Relaxed structures: In0.25Ga0.75As0.3125Sb0.6875/Al0.125Ga0.875As0.125Sb0.875 on InAs(001)

Each layer is strained to the substrate's lattice, and an alloy is one quasirandom cell.

A superlattice of the two layers (Al3As9Ga38In7Sb39), relaxed in r2SCAN:
96
Lattice="8.6069 0 0 0 8.6069 0 0 0 36.2842" pbc="T T T"
Ga 0.066 4.281 0.605
In 8.544 0.033 0.737
Ga 4.253 4.295 0.652
Ga 4.348 0.008 0.761
Sb 6.477 4.289 2.069
As 6.358 0.013 2.167
Sb 2.146 4.276 2.245
Sb 2.224 0.024 2.332
In 6.466 6.533 3.733
In 6.446 2.073 3.77
Ga 2.149 6.435 3.761
Ga 2.174 2.17 3.855
Sb 4.205 6.471 5.345
Sb 0.085 2.117 5.437
Sb 0.109 6.48 5.391
Sb 4.234 2.129 5.459
Ga 0.051 4.315 6.897
Ga 4.277 4.35 6.852
Ga 0.165 8.583 6.997
Ga 4.175 8.55 6.961
Sb 6.437 4.4 8.317
Sb 6.456 8.494 8.334
Sb 2.197 4.308 8.438
As 2.19 8.579 8.464
Ga 2.262 2.048 9.848
In 6.331 2.15 9.909
Ga 2.178 6.533 9.908
Ga 6.435 6.439 9.961
As 0.018 6.407 11.227
Sb 0.108 2.206 11.324
As 4.285 6.479 11.307
As 4.18 2.112 11.403
Ga 4.235 4.326 12.641
Ga 0.071 4.435 12.701
Ga 4.301 8.569 12.74
In 8.557 8.488 12.832
Sb 6.44 4.325 14.087
As 6.308 8.583 14.163
Sb 2.172 4.354 14.3
Sb 2.246 8.566 14.403
In 6.427 2.066 15.73
Ga 2.172 2.181 15.819
In 6.392 6.537 15.783
Ga 2.198 6.43 15.914
Sb 0.073 2.124 17.382
Sb 4.224 2.148 17.441
Sb 0.059 6.488 17.413
Sb 4.232 6.466 17.528
Ga 0 4.299 18.868
Al 0.136 0.012 18.995
Ga 4.171 0.027 19.024
Ga 4.294 4.283 18.962
Sb 6.456 0.019 20.399
Sb 2.121 4.295 20.433
Sb 6.476 4.291 20.422
As 2.14 0.018 20.468
Ga 2.122 2.07 21.895
Ga 6.473 2.144 21.949
Ga 2.139 6.547 21.856
Ga 6.454 6.47 21.907
Sb 4.288 2.143 23.408
Sb 0.005 6.479 23.408
Sb 4.285 6.471 23.392
Sb 0.005 2.138 23.484
Ga 4.288 4.312 24.909
Ga 4.3 8.606 24.928
Ga 0.008 4.345 24.956
Ga 8.603 8.576 24.985
Sb 2.172 4.331 26.465
Sb 6.429 4.341 26.465
Sb 2.17 8.588 26.467
Sb 6.429 8.585 26.467
Ga 2.152 2.157 27.936
Al 6.454 2.147 27.966
Ga 2.246 6.459 28.024
Ga 6.355 6.477 28.046
Sb 0.025 2.137 29.482
Sb 4.278 2.137 29.465
Sb 0.014 6.466 29.467
As 4.284 6.483 29.456
Ga 4.289 4.414 30.828
Ga 4.226 8.512 30.936
Ga 0.009 4.311 30.959
Al 0.115 8.594 31.044
Sb 2.197 4.329 32.413
Sb 6.407 4.329 32.39
As 2.195 8.575 32.406
Sb 6.434 8.581 32.431
Ga 2.209 2.047 33.806
Ga 6.401 2.168 33.895
Ga 2.181 6.556 33.869
Ga 6.431 6.438 33.956
Sb 0.024 2.198 35.291
Sb 0.028 6.419 35.377
Sb 4.281 2.116 35.45
Sb 4.281 6.489 35.475
